Relaxed point defects in Cu2ZnSnS4 (I-42m)

Each is one defect in a periodic cell, named by the atoms that it adds and removes. Nearby atoms may have rearranged, and its site needn't be the most stable one. Unless it was free, the lattice is the bulk crystal's, which may come from another functional.

Cu in place of one Sn atom (Cu13S24Sn5Zn6, charge -3), loosely relaxed in r2SCAN:
48
Lattice="2.7025 -8.1074 -5.4257 2.7025 8.1074 -5.4257 8.1074 -2.7025 5.4257" pbc="T T T"
Zn 5.411 -0.008 -10.829
Cu 5.447 -2.662 -8.081
Cu 8.054 -0.033 -8.084
Cu 5.376 2.682 -8.068
S 4.003 -4.012 -6.866
S 6.714 -1.309 -6.801
S 4.093 1.321 -6.803
Zn 8.018 -2.595 -5.515
Zn 2.8 2.606 -5.505
Sn 5.397 -5.394 -5.416
Zn 2.8 -2.599 -5.353
Cu 5.405 0.011 -5.424
Sn 10.789 0.031 -5.393
Zn 7.989 2.598 -5.369
Sn 5.415 5.374 -5.425
S 4.094 -1.319 -4.051
S 4.003 -6.792 -3.964
S 6.817 -4 -3.981
S 12.206 -4.012 -3.956
S 9.415 -1.432 -3.981
S 6.719 1.315 -4.048
S 3.988 4.009 -3.986
Cu 5.385 -2.656 -2.767
Cu 2.744 -0.046 -2.772
Cu 8.075 0.022 -2.794
Cu 5.415 2.657 -2.786
Cu 8.109 -5.412 -2.716
Cu 10.809 2.682 -2.707
Cu 8.096 5.383 -2.722
Cu 10.851 -2.672 -2.64
S 6.733 -1.318 -1.462
S 4.078 1.316 -1.459
S 9.477 -9.504 -1.417
S 6.709 -6.715 -1.441
S 4.109 -4.079 -1.438
S 9.495 -4.096 -1.433
S 1.322 -1.321 -1.423
S 9.497 1.281 -1.434
S 6.68 4.088 -1.44
Sn 8.116 -2.695 0.013
Zn 5.396 -0.013 -0.042
Sn 8.123 2.721 -0.025
S 9.533 -6.702 1.426
S 6.701 -4.124 1.42
S 4.084 -1.304 1.428
S 6.714 1.299 1.412
S 9.518 -1.3 1.457
Cu 8.1 -0.014 2.719

Cu in place of one Sn atom (Cu13S24Sn5Zn6, charge -2, atomic moments summing to 0.9 μB), relaxed in r2SCAN:
48
Lattice="2.7025 -8.1074 -5.4257 2.7025 8.1074 -5.4257 8.1074 -2.7025 5.4257" pbc="T T T"
Zn 5.409 0.003 -10.831
Cu 5.456 -2.657 -8.091
Cu 8.067 -0.041 -8.089
Cu 5.367 2.661 -8.088
S 4.004 -4.009 -6.868
S 6.702 -1.287 -6.81
S 4.104 1.293 -6.808
Zn 8.016 -2.593 -5.495
Zn 2.792 2.592 -5.488
Sn 5.404 -5.386 -5.427
Zn 2.781 -2.601 -5.365
Cu 5.412 0.012 -5.401
Sn 10.804 0.021 -5.4
Zn 8.026 2.62 -5.374
Sn 5.403 5.386 -5.418
S 4.08 -1.32 -4.051
S 4.022 -6.789 -3.975
S 6.804 -3.999 -3.99
S 12.194 -4.024 -3.975
S 9.421 -1.412 -3.986
S 6.741 1.321 -4.044
S 3.994 4.002 -3.975
Cu 5.366 -2.667 -2.765
Cu 2.734 -0.047 -2.762
Cu 8.083 0.021 -2.778
Cu 5.427 2.656 -2.776
Cu 8.108 -5.403 -2.721
Cu 10.853 -2.662 -2.665
Cu 10.802 2.677 -2.71
Cu 8.095 5.382 -2.713
S 6.72 -1.323 -1.454
S 4.073 1.316 -1.453
S 9.481 -9.5 -1.427
S 6.718 -6.72 -1.442
S 4.095 -4.09 -1.435
S 9.49 -4.088 -1.442
S 1.304 -1.319 -1.427
S 9.501 1.278 -1.425
S 6.681 4.089 -1.433
Sn 8.11 -2.701 0.002
Zn 5.399 -0.004 -0.036
Sn 8.115 2.708 -0.023
S 9.53 -6.709 1.434
S 6.712 -4.107 1.432
S 4.096 -1.298 1.439
S 6.713 1.304 1.42
S 9.505 -1.317 1.451
Cu 8.107 -0.009 2.714

Zn in place of one S atom (Cu12S23Sn6Zn7, charge -2), loosely relaxed in r2SCAN:
48
Lattice="2.7025 -8.1074 -5.4257 2.7025 8.1074 -5.4257 8.1074 -2.7025 5.4257" pbc="T T T"
Zn 5.51 0.089 -10.574
Cu 5.369 -2.68 -8.205
Cu 4.934 2.836 -7.86
Cu 8.312 -0.275 -7.84
S 4.046 -3.985 -6.877
S 6.705 -1.399 -6.838
S 3.813 1.32 -6.742
Zn 8.201 -2.633 -5.501
Sn 5.449 -5.489 -5.373
Zn 2.774 -2.723 -5.44
Sn 5.368 0.017 -5.361
S 7.01 -3.936 -4.105
S 12.121 -4.003 -3.98
S 9.437 -1.329 -3.994
S 6.831 1.423 -4.011
S 3.995 4.108 -4.039
S 4.005 -1.419 -3.931
Zn 4.007 -6.737 -3.506
Cu 8.146 -5.417 -2.799
Cu 5.409 -2.88 -2.839
Cu 5.433 2.829 -2.825
Cu 10.702 -2.755 -2.723
Cu 2.685 0.004 -2.653
Cu 8.057 -0.016 -2.684
Cu 10.724 2.826 -2.673
S 4.382 -4.814 -2.079
S 4.19 1.368 -1.573
S 6.861 -6.774 -1.454
S 6.646 -1.398 -1.493
S 6.768 4.156 -1.525
S 9.583 -9.525 -1.36
S 9.468 -4.138 -1.402
S 1.163 -1.147 -1.391
S 9.441 1.337 -1.443
Sn 2.845 -2.746 -0.307
Zn 5.414 -5.489 -0.128
Zn 5.365 0.041 -0.077
Sn 8.223 -8.122 0.02
Sn 8.088 -2.69 -0.014
Sn 8.062 2.746 -0.006
Zn 10.733 0.101 0.108
S 6.609 -4.078 1.348
S 4.09 -1.193 1.407
S 6.729 1.263 1.394
S 9.459 -6.605 1.484
S 9.456 -1.313 1.461
Cu 5.432 -2.557 2.66
Cu 8.101 0.014 2.765

Zn in place of one S atom (Cu12S23Sn6Zn7, charge -4), relaxed in r2SCAN:
48
Lattice="2.7025 -8.1074 -5.4257 2.7025 8.1074 -5.4257 8.1074 -2.7025 5.4257" pbc="T T T"
Zn 5.523 0.114 -10.456
Cu 5.352 -2.777 -8.2
Cu 8.365 -0.368 -7.878
Cu 4.882 3.002 -7.85
S 6.923 -1.754 -6.935
S 3.497 1.563 -6.921
S 4.036 -4.043 -6.819
Sn 5.58 0.229 -5.876
Zn 8.21 -2.795 -5.452
Zn 8.062 2.643 -5.494
Zn 2.881 -2.612 -5.424
Sn 5.356 -5.6 -5.248
S 4.128 -1.26 -4.079
S 4.006 4.052 -4.059
S 6.973 -4.028 -4.045
S 9.375 -1.358 -4.047
S 6.89 1.454 -3.956
S 12.124 -4.038 -3.914
Zn 3.879 -6.836 -3.176
Cu 5.397 -2.777 -2.916
Cu 10.661 -2.761 -2.753
Cu 5.431 2.781 -2.824
Cu 8.134 -5.473 -2.745
Cu 2.763 -0.01 -2.705
Cu 8.088 -0.006 -2.701
S 4.36 -4.719 -2.04
S 6.777 -6.784 -1.461
S 6.676 -1.374 -1.514
S 4.175 1.386 -1.518
S 6.792 4.112 -1.511
S 9.465 -4.147 -1.41
S 1.166 -1.055 -1.355
S 9.467 1.352 -1.422
S 9.561 -9.538 -1.29
Sn 2.776 -2.766 -0.355
Zn 5.39 0.037 -0.099
Sn 8.164 -8.088 0.045
Sn 8.107 -2.671 -0.023
Sn 8.089 2.732 -0.011
Zn 10.694 0.089 0.141
S 6.652 -4.048 1.347
S 4.143 -1.262 1.339
S 9.446 -6.498 1.409
S 6.741 1.252 1.403
S 9.433 -1.314 1.505
Cu 5.433 -2.58 2.692
Cu 8.058 -5.247 2.807
Cu 8.069 -0.002 2.816

Zn in place of one S atom (Cu12S23Sn6Zn7, charge +1, atomic moments summing to 0.7 μB), relaxed in r2SCAN:
48
Lattice="2.7025 -8.1074 -5.4257 2.7025 8.1074 -5.4257 8.1074 -2.7025 5.4257" pbc="T T T"
Cu 5.403 -2.726 -8.197
Cu 8.307 -0.232 -7.876
Cu 5.192 2.888 -7.867
S 4.05 -4.003 -6.894
S 6.75 -1.43 -6.853
S 3.974 1.337 -6.856
Zn 2.764 -2.687 -5.494
Zn 8.121 -2.739 -5.419
Sn 5.412 0.004 -5.378
Sn 10.818 -0.018 -5.411
Sn 5.333 -5.467 -5.341
S 6.821 -3.994 -3.999
S 12.174 -4.042 -4.005
S 4.012 -1.392 -3.993
S 9.413 -1.397 -3.989
S 6.826 1.414 -3.988
S 4.022 4.013 -4.016
Zn 3.801 -7.021 -3.646
Cu 8.121 -5.382 -2.761
Cu 5.443 -2.689 -2.764
Cu 10.779 -2.74 -2.736
Cu 8.117 -0.002 -2.721
Cu 2.757 0.058 -2.73
Cu 5.433 2.74 -2.746
S 9.511 -9.468 -1.48
S 6.753 -6.691 -1.453
S 4.134 -4.06 -1.458
S 1.343 -1.28 -1.497
S 6.718 -1.307 -1.459
S 9.502 1.337 -1.476
S 4.112 1.384 -1.475
S 6.737 4.122 -1.47
S 9.488 -4.101 -1.443
Zn 10.64 5.234 -0.161
Zn 5.416 0.07 -0.09
Zn 5.426 -5.39 0.002
Sn 2.688 -2.686 -0.015
Sn 8.125 -2.671 -0.025
Zn 10.776 0.031 -0.014
Sn 8.062 2.671 -0.026
S 9.554 -6.716 1.405
S 6.734 -4.072 1.427
S 4.096 -1.252 1.377
S 9.516 -1.294 1.433
S 6.705 1.295 1.428
Cu 8.137 -5.405 2.67
Cu 5.397 -2.662 2.657
Cu 8.14 0.033 2.697

Zn in place of one S atom (Cu12S23Sn6Zn7, charge -1, atomic moments summing to 0.7 μB), loosely relaxed in r2SCAN:
48
Lattice="2.7025 -8.1074 -5.4257 2.7025 8.1074 -5.4257 8.1074 -2.7025 5.4257" pbc="T T T"
Zn 5.5 0.086 -10.656
Cu 5.362 -2.686 -8.192
Cu 8.327 -0.279 -7.846
Cu 4.95 2.862 -7.837
S 4.038 -3.989 -6.868
S 6.704 -1.378 -6.854
S 3.826 1.319 -6.765
Zn 8.177 -2.657 -5.497
Sn 5.424 -5.483 -5.43
Zn 2.749 -2.709 -5.434
Sn 5.36 0.02 -5.357
S 6.954 -3.992 -4.127
S 12.154 -3.974 -3.963
S 9.403 -1.346 -3.99
S 6.819 1.423 -4.002
S 3.981 4.101 -4.023
S 4 -1.419 -3.934
Zn 4.066 -6.695 -3.505
Cu 8.144 -5.416 -2.796
Cu 5.41 -2.869 -2.841
Cu 5.429 2.826 -2.83
Cu 10.695 -2.749 -2.724
Cu 8.049 -0.009 -2.673
Cu 2.695 0.016 -2.647
S 4.403 -4.818 -2.083
S 6.643 -1.402 -1.493
S 4.179 1.375 -1.545
S 6.767 4.148 -1.511
S 9.574 -9.511 -1.367
S 6.864 -6.774 -1.445
S 9.458 -4.133 -1.41
S 1.194 -1.161 -1.394
S 9.453 1.338 -1.447
Sn 2.845 -2.774 -0.286
Zn 5.418 -5.487 -0.114
Zn 5.389 0.037 -0.061
Sn 8.194 -8.13 0.038
Sn 8.082 -2.692 -0.01
Sn 8.096 2.758 -0.01
Zn 10.734 0.092 0.1
S 6.614 -4.082 1.361
S 4.1 -1.203 1.404
S 6.752 1.29 1.392
S 9.454 -6.616 1.477
S 9.461 -1.316 1.456
Cu 5.421 -2.567 2.67
Cu 8.034 -5.284 2.754
Cu 8.105 0.014 2.759

Zn in place of one S atom (Cu12S23Sn6Zn7, charge -3, atomic moments summing to 0.8 μB), relaxed in r2SCAN:
48
Lattice="2.7025 -8.1074 -5.4257 2.7025 8.1074 -5.4257 8.1074 -2.7025 5.4257" pbc="T T T"
Zn 5.502 0.091 -10.517
Cu 5.368 -2.68 -8.191
Cu 8.364 -0.28 -7.901
Cu 4.942 2.902 -7.87
S 4.045 -3.993 -6.857
S 6.779 -1.431 -6.913
S 3.707 1.428 -6.831
Zn 8.173 -2.633 -5.544
Zn 2.793 -2.709 -5.41
Sn 5.329 0.029 -5.353
Sn 5.433 -5.521 -5.347
S 7.015 -3.951 -4.12
S 12.1 -4.01 -3.952
S 9.398 -1.337 -4.029
S 6.912 1.479 -3.958
S 3.993 4.109 -4.034
S 3.93 -1.506 -3.817
Zn 3.992 -6.746 -3.454
Cu 8.166 -5.411 -2.806
Cu 5.44 -2.892 -2.826
Cu 5.44 2.825 -2.845
Cu 10.676 -2.731 -2.736
Cu 8.082 -0.006 -2.681
Cu 10.726 2.838 -2.655
Cu 2.668 -0.004 -2.618
S 4.404 -4.839 -2.073
S 4.192 1.374 -1.577
S 6.872 -6.768 -1.469
S 6.673 -1.396 -1.504
S 6.763 4.17 -1.534
S 9.483 -4.14 -1.397
S 9.459 1.343 -1.421
S 9.58 -9.539 -1.348
S 1.142 -1.148 -1.335
Sn 2.81 -2.796 -0.343
Zn 5.412 -5.507 -0.114
Zn 5.377 0.034 -0.108
Sn 8.201 -8.121 0.028
Sn 8.111 -2.681 -0.006
Sn 8.059 2.752 -0.027
Zn 10.745 0.1 0.107
S 6.632 -4.065 1.337
S 4.101 -1.238 1.332
S 6.739 1.255 1.377
S 9.431 -6.583 1.46
S 9.467 -1.307 1.481
Cu 5.429 -2.563 2.646
Cu 8.095 0.014 2.776

Zn in place of one Cu atom (Cu11S24Sn6Zn7, charge +1), loosely relaxed in r2SCAN:
48
Lattice="2.7025 -8.1074 -5.4257 2.7025 8.1074 -5.4257 8.1074 -2.7025 5.4257" pbc="T T T"
Cu 5.403 -2.712 -8.142
Cu 8.113 -0.02 -8.118
Zn 5.407 2.699 -8.137
S 4.005 -4.022 -6.879
S 6.791 -1.4 -6.87
S 3.998 1.364 -6.844
Sn 5.436 -5.365 -5.453
Zn 2.73 -2.676 -5.458
Zn 8.118 -2.705 -5.429
Sn 5.447 -0.023 -5.394
Sn 10.783 -0.034 -5.45
Zn 8.136 2.676 -5.409
Sn 5.374 5.439 -5.386
S 4.035 -6.816 -4.01
S 6.809 -4.008 -3.974
S 12.21 -4.014 -3.982
S 4.011 -1.391 -3.985
S 9.413 -1.397 -3.974
S 6.806 1.4 -3.968
S 4.007 3.996 -3.976
Cu 8.116 -5.41 -2.723
Cu 5.412 -2.702 -2.73
Cu 10.798 -2.721 -2.728
Cu 2.704 0 -2.721
Cu 8.102 -0.01 -2.707
Cu 5.4 2.69 -2.699
Cu 10.798 2.707 -2.69
Cu 8.108 5.393 -2.716
S 9.494 -9.5 -1.454
S 1.313 -1.31 -1.451
S 6.723 -6.72 -1.448
S 4.101 -4.068 -1.413
S 9.49 -4.093 -1.444
S 6.708 -1.32 -1.443
S 4.08 1.308 -1.439
S 9.482 1.316 -1.443
S 6.714 4.089 -1.443
Sn 8.108 -2.693 -0.001
Zn 5.413 0.008 -0.006
Zn 10.772 0.03 0.012
Sn 8.098 2.709 0.005
Zn 10.78 5.385 -0.027
S 9.485 -6.697 1.419
S 6.719 -4.1 1.439
S 4.106 -1.308 1.445
S 9.504 -1.312 1.445
S 6.718 1.304 1.44
Cu 8.104 -0.01 2.704

Zn in place of one Sn atom (Cu12S24Sn5Zn7, charge -2), relaxed in r2SCAN:
48
Lattice="2.7025 -8.1074 -5.4257 2.7025 8.1074 -5.4257 8.1074 -2.7025 5.4257" pbc="T T T"
Zn 5.412 0.001 -10.834
Cu 5.426 -2.673 -8.092
Cu 8.075 -0.025 -8.097
Cu 5.389 2.682 -8.09
S 4.001 -4.02 -6.868
S 6.74 -1.336 -6.814
S 4.068 1.344 -6.808
Zn 8.044 -2.627 -5.483
Zn 2.771 2.64 -5.474
Sn 5.405 -5.394 -5.424
Zn 2.769 -2.633 -5.377
Zn 5.411 0.01 -5.427
Sn 10.795 0.015 -5.4
Zn 8.032 2.629 -5.382
Sn 5.405 5.385 -5.422
S 4.016 -6.791 -3.971
S 6.81 -4.01 -3.984
S 12.202 -4.013 -3.969
S 9.426 -1.417 -3.982
S 4.069 -1.34 -4.044
S 6.748 1.341 -4.034
S 3.994 4.015 -3.979
Cu 5.388 -2.675 -2.758
Cu 2.728 -0.033 -2.762
Cu 8.084 0.011 -2.768
Cu 5.411 2.665 -2.762
Cu 8.11 -5.412 -2.719
Cu 10.843 -2.685 -2.657
Cu 10.805 2.684 -2.708
Cu 8.096 5.388 -2.716
S 6.724 -1.322 -1.457
S 4.073 1.315 -1.456
S 9.48 -9.499 -1.426
S 6.719 -6.719 -1.443
S 4.106 -4.083 -1.44
S 9.491 -4.096 -1.438
S 1.312 -1.313 -1.434
S 9.489 1.293 -1.435
S 6.692 4.084 -1.438
Sn 8.109 -2.7 0.001
Zn 5.398 -0.005 -0.038
Sn 8.118 2.716 -0.016
S 9.521 -6.71 1.435
S 6.71 -4.108 1.43
S 4.096 -1.3 1.435
S 9.5 -1.308 1.447
S 6.714 1.302 1.419
Cu 8.099 -0.013 2.715

Zn in place of one Sn atom (Cu12S24Sn5Zn7, charge -1, atomic moments summing to 0.9 μB), relaxed in r2SCAN:
48
Lattice="2.7025 -8.1074 -5.4257 2.7025 8.1074 -5.4257 8.1074 -2.7025 5.4257" pbc="T T T"
Cu 5.447 -2.667 -8.104
Cu 8.074 -0.035 -8.097
Cu 5.385 2.668 -8.104
S 4.008 -4.015 -6.872
S 6.741 -1.335 -6.811
S 4.068 1.345 -6.812
Zn 8.036 -2.638 -5.474
Zn 2.761 2.631 -5.472
Zn 2.716 -8.098 -5.413
Sn 5.401 -5.39 -5.421
Zn 2.762 -2.636 -5.381
Zn 5.404 0.01 -5.426
Zn 8.04 2.633 -5.387
S 4.066 -1.338 -4.052
S 4.025 -6.794 -3.971
S 6.799 -4.007 -3.98
S 12.202 -4.018 -3.972
S 9.42 -1.409 -3.985
S 6.745 1.34 -4.029
S 3.999 4.006 -3.977
Cu 5.369 -2.671 -2.756
Cu 2.733 -0.036 -2.758
Cu 8.086 0.019 -2.774
Cu 5.422 2.673 -2.764
Cu 8.108 -5.405 -2.716
Cu 10.849 -2.67 -2.676
Cu 10.802 2.683 -2.714
Cu 8.093 5.387 -2.717
S 6.718 -1.319 -1.454
S 4.076 1.317 -1.451
S 9.481 -9.504 -1.427
S 6.716 -6.724 -1.439
S 4.095 -4.095 -1.435
S 9.492 -4.089 -1.442
S 1.308 -1.321 -1.43
S 9.492 1.297 -1.429
S 6.698 4.087 -1.43
Sn 8.108 -8.085 0.017
Sn 2.713 -2.711 0
Sn 8.105 -2.706 0
Zn 5.398 -0.004 -0.026
Sn 8.109 2.704 -0.01
S 9.525 -6.71 1.441
S 6.706 -4.108 1.433
S 4.096 -1.299 1.443
S 9.501 -1.317 1.446
S 6.71 1.301 1.43
Cu 8.107 -0.012 2.715

Sn in place of one S atom (Cu12S23Sn7Zn6, charge -2, atomic moments summing to 1.4 μB), loosely relaxed in r2SCAN:
48
Lattice="2.7025 -8.1074 -5.4257 2.7025 8.1074 -5.4257 8.1074 -2.7025 5.4257" pbc="T T T"
Cu 5.39 -2.709 -8.238
Cu 8.357 -0.269 -7.922
Cu 5.143 2.894 -7.884
S 4.033 -3.969 -6.904
S 6.896 -1.63 -6.911
S 3.738 1.472 -6.874
Sn 5.449 0.036 -5.557
Sn 5.349 -5.435 -5.357
Zn 2.797 -2.657 -5.437
Zn 8.181 -2.744 -5.411
S 12.14 -4.052 -4.052
S 6.876 -3.977 -4
S 4.038 -1.374 -3.97
S 9.438 -1.363 -4.029
S 6.864 1.447 -3.955
S 4.025 4.019 -4.039
Sn 3.894 -6.935 -3.603
Cu 10.764 -2.748 -2.769
Cu 5.417 2.731 -2.767
Cu 8.097 -5.416 -2.724
Cu 5.421 -2.728 -2.749
Cu 2.728 0.021 -2.72
Cu 8.12 -0.006 -2.741
Cu 10.784 2.693 -2.73
S 9.471 -9.518 -1.488
S 1.284 -1.309 -1.517
S 6.733 -1.321 -1.471
S 4.118 1.372 -1.49
S 6.731 4.097 -1.476
S 6.762 -6.744 -1.416
S 4.071 -4.053 -1.426
S 9.49 -4.108 -1.438
S 9.479 1.321 -1.446
Zn 5.401 0.043 -0.091
Sn 8.193 -8.088 0.013
Zn 5.386 -5.418 -0.034
Sn 8.127 -2.683 -0.016
Sn 2.691 -2.622 -0.019
Zn 10.724 0.051 0.05
Sn 8.051 2.674 -0.028
S 9.535 -6.63 1.438
S 6.726 -4.105 1.386
S 4.199 -1.306 1.404
S 6.679 1.275 1.425
S 9.462 -1.297 1.483
Cu 5.428 -2.739 2.668
Cu 8.085 0.032 2.755
Zn 8.092 -2.717 5.373

Sn in place of one S atom (Cu12S23Sn7Zn6, charge -1, atomic moments summing to 0.6 μB), loosely relaxed in r2SCAN:
48
Lattice="2.7025 -8.1074 -5.4257 2.7025 8.1074 -5.4257 8.1074 -2.7025 5.4257" pbc="T T T"
Cu 5.391 -2.682 -8.228
Cu 8.303 -0.261 -7.909
Cu 5.164 2.854 -7.884
S 4.037 -3.965 -6.921
S 6.764 -1.487 -6.815
S 3.892 1.349 -6.791
Zn 2.764 -2.687 -5.466
Sn 5.374 -5.422 -5.387
Zn 8.19 -2.698 -5.405
Sn 5.417 0.004 -5.426
S 12.154 -4.033 -4.065
S 6.881 -3.955 -4.021
S 4.031 -1.385 -3.985
S 9.472 -1.349 -4.004
S 6.825 1.405 -4.012
S 4.026 4.045 -4.028
Sn 3.909 -6.92 -3.664
Cu 10.786 -2.747 -2.751
Cu 5.427 2.738 -2.774
Cu 8.082 -5.412 -2.742
Cu 5.421 -2.739 -2.749
Cu 2.724 0.023 -2.722
Cu 8.111 -0.006 -2.737
Cu 10.777 2.689 -2.737
S 9.472 -9.515 -1.51
S 1.29 -1.316 -1.535
S 6.717 -1.321 -1.466
S 4.132 1.364 -1.51
S 6.729 4.098 -1.474
S 6.758 -6.752 -1.432
S 4.067 -4.051 -1.432
S 9.483 -4.11 -1.448
S 9.474 1.317 -1.447
Zn 5.396 -5.418 -0.071
Zn 5.387 0.041 -0.074
Sn 8.212 -8.085 0.005
Sn 8.119 -2.688 -0.021
Sn 2.696 -2.609 -0.02
Zn 10.752 0.037 0.044
Sn 8.05 2.676 -0.001
S 6.712 -4.121 1.378
S 4.17 -1.301 1.437
S 6.676 1.273 1.429
S 9.547 -6.644 1.467
S 9.473 -1.301 1.464
Cu 5.427 -2.743 2.66
Cu 8.096 0.026 2.739
Zn 8.095 -2.709 5.339

Sn in place of one Cu atom (Cu11S24Sn7Zn6, charge +3), relaxed in r2SCAN:
48
Lattice="2.7025 -8.1074 -5.4257 2.7025 8.1074 -5.4257 8.1074 -2.7025 5.4257" pbc="T T T"
Cu 5.405 -2.721 -8.145
Cu 8.145 -0.024 -8.084
Sn 5.398 2.694 -8.119
S 3.996 -4.029 -6.905
S 6.805 -1.423 -6.879
S 3.908 1.272 -6.788
Sn 5.516 -5.304 -5.528
Zn 2.788 -2.619 -5.527
Sn 10.713 -0.114 -5.515
Zn 8.138 -2.729 -5.432
Sn 5.518 -0.089 -5.336
Zn 8.199 2.626 -5.332
Sn 5.306 5.513 -5.304
S 4.104 -6.879 -4.07
S 6.821 -4.001 -3.966
S 12.205 -4.035 -3.987
S 4.001 -1.391 -3.976
S 9.387 -1.398 -3.961
S 4.018 3.982 -3.955
S 6.801 1.408 -3.944
Cu 10.765 -2.755 -2.764
Cu 8.129 -5.401 -2.742
Cu 5.43 -2.681 -2.745
Cu 2.704 0.001 -2.725
Cu 8.093 -0.007 -2.695
Cu 5.404 2.686 -2.675
Cu 10.777 2.726 -2.668
Cu 8.111 5.397 -2.706
S 9.51 -9.488 -1.487
S 6.735 -6.69 -1.456
S 9.478 -4.094 -1.451
S 1.313 -1.293 -1.463
S 4.092 1.282 -1.456
S 6.717 4.093 -1.452
S 6.703 -1.318 -1.443
S 9.47 1.319 -1.441
S 4.179 -3.987 -1.346
Zn 10.696 5.327 -0.084
Sn 8.107 -2.685 -0.005
Zn 5.428 0.016 -0.001
Sn 8.077 2.707 -0.001
Zn 10.699 0.096 0.077
S 9.41 -6.633 1.358
S 9.505 -1.325 1.449
S 6.718 1.305 1.44
S 6.728 -4.081 1.452
S 4.125 -1.293 1.462
Cu 8.111 -0.007 2.669

Sn in place of one Cu atom (Cu11S24Sn7Zn6, charge +1), loosely relaxed in r2SCAN:
48
Lattice="2.7025 -8.1074 -5.4257 2.7025 8.1074 -5.4257 8.1074 -2.7025 5.4257" pbc="T T T"
Cu 5.416 -2.694 -8.15
Sn 5.204 2.623 -8.171
Cu 8.094 -0.056 -8.105
S 4.017 -4.018 -6.917
S 6.779 -1.391 -6.848
S 3.744 1.07 -6.494
Sn 5.513 -5.359 -5.553
Zn 8.144 -2.686 -5.431
Sn 5.454 -0.094 -5.266
Zn 2.631 2.723 -5.265
Zn 8.163 2.68 -5.343
Sn 5.4 5.47 -5.347
S 4.218 -6.93 -4.209
S 6.829 -4.011 -4.015
S 12.254 -3.982 -4.001
S 9.446 -1.348 -3.999
S 4.011 -1.502 -3.922
S 6.847 1.381 -3.933
S 4.046 4.013 -3.943
Cu 10.794 -2.724 -2.809
Cu 8.084 -5.424 -2.741
Cu 5.477 -2.748 -2.715
Cu 2.719 -0.038 -2.729
Cu 8.149 -0.014 -2.671
Cu 5.457 2.706 -2.706
Cu 8.102 5.414 -2.705
Cu 10.744 2.719 -2.632
S 9.47 -9.467 -1.451
S 6.631 -6.675 -1.508
S 9.449 -4.07 -1.539
S 1.333 -1.353 -1.467
S 4.144 1.282 -1.514
S 6.745 -1.321 -1.435
S 9.518 1.288 -1.382
S 6.738 4.103 -1.436
S 4.202 -4 -1.294
Sn 8.026 -8.07 -0.112
Zn 10.867 -5.293 -0.15
Sn 8.124 -2.714 0.006
Zn 5.434 0.005 -0.021
Sn 8.119 2.721 0.013
S 9.276 -6.408 1.153
S 6.715 1.319 1.431
S 6.709 -4.063 1.478
S 4.137 -1.276 1.469
S 9.45 -1.339 1.538
Cu 8.066 0.015 2.715
Zn 8.094 -2.72 5.324

Sn in place of one Cu atom (Cu11S24Sn7Zn6, charge +2, atomic moments summing to 0.8 μB), loosely relaxed in r2SCAN:
48
Lattice="2.7025 -8.1074 -5.4257 2.7025 8.1074 -5.4257 8.1074 -2.7025 5.4257" pbc="T T T"
Cu 5.41 -2.707 -8.148
Cu 8.119 -0.025 -8.097
Sn 5.386 2.69 -8.118
S 4.008 -4.025 -6.907
S 6.786 -1.398 -6.871
S 3.837 1.202 -6.693
Sn 5.507 -5.348 -5.541
Zn 2.763 -2.629 -5.536
Sn 10.716 -0.045 -5.522
Zn 8.126 -2.703 -5.431
Sn 5.465 -0.086 -5.319
Zn 8.171 2.66 -5.331
Sn 5.358 5.497 -5.313
S 4.155 -6.927 -4.157
S 6.814 -4.013 -3.991
S 12.226 -4.009 -3.996
S 3.997 -1.444 -3.956
S 9.407 -1.381 -3.979
S 4.023 3.995 -3.957
S 6.812 1.392 -3.95
Cu 10.767 -2.752 -2.78
Cu 8.106 -5.413 -2.742
Cu 5.458 -2.696 -2.736
Cu 2.709 -0.017 -2.722
Cu 8.114 -0.005 -2.692
Cu 5.427 2.698 -2.698
Cu 10.77 2.707 -2.663
Cu 8.107 5.401 -2.702
S 9.491 -9.48 -1.469
S 6.679 -6.677 -1.471
S 9.46 -4.094 -1.477
S 1.329 -1.337 -1.471
S 4.119 1.285 -1.491
S 6.73 -1.307 -1.438
S 9.489 1.303 -1.418
S 6.717 4.1 -1.444
S 4.233 -3.94 -1.282
Zn 10.746 5.345 -0.101
Sn 8.111 -2.694 0.005
Zn 5.427 0.016 -0.011
Sn 8.088 2.712 0.005
Zn 10.716 0.047 0.103
S 9.358 -6.567 1.281
S 6.714 1.311 1.439
S 6.725 -4.079 1.474
S 4.139 -1.278 1.477
S 9.481 -1.331 1.493
Cu 8.092 0.004 2.692

Sn in place of one Zn atom (Cu12S24Sn7Zn5, charge +2), loosely relaxed in r2SCAN:
48
Lattice="2.7025 -8.1074 -5.4257 2.7025 8.1074 -5.4257 8.1074 -2.7025 5.4257" pbc="T T T"
Cu 5.401 -2.732 -8.116
Cu 8.107 -0.016 -8.108
Cu 5.4 2.718 -8.104
S 3.987 -4.025 -6.873
S 6.771 -1.386 -6.863
S 4.021 1.386 -6.864
Sn 5.49 -5.318 -5.473
Zn 8.11 -2.678 -5.433
Sn 5.409 0.015 -5.403
Sn 10.74 0.079 -5.373
Sn 5.463 5.334 -5.37
S 6.824 -3.987 -3.969
S 4.022 -1.402 -3.988
S 9.422 -1.403 -3.974
S 6.816 1.404 -3.981
S 3.99 3.991 -3.971
S 4.07 -6.734 -3.92
S 12.151 -4.06 -3.916
Cu 8.109 -5.399 -2.722
Cu 5.419 -2.697 -2.72
Cu 10.79 -2.696 -2.672
Cu 2.719 -0.006 -2.744
Cu 8.111 -0.007 -2.72
Cu 5.398 2.684 -2.716
Cu 10.801 2.675 -2.745
Cu 8.077 5.386 -2.743
S 9.428 -9.446 -1.509
S 6.708 -6.697 -1.461
S 4.113 -4.089 -1.455
S 1.353 -1.367 -1.505
S 4.083 1.298 -1.45
S 9.502 1.307 -1.451
S 9.481 -4.096 -1.438
S 6.715 -1.309 -1.448
S 6.701 4.093 -1.448
Sn 10.807 -10.798 -0.001
Zn 5.412 -5.394 0.002
Zn 10.812 -5.376 -0.009
Sn 8.102 -2.69 -0.013
Zn 5.405 -0.013 -0.021
Zn 10.803 -0.017 -0.01
Sn 8.034 2.632 -0.049
S 9.527 -6.711 1.443
S 6.725 -4.087 1.441
S 9.502 -1.316 1.444
S 4.089 -1.291 1.451
S 6.687 1.293 1.451
Cu 8.111 0.002 2.68
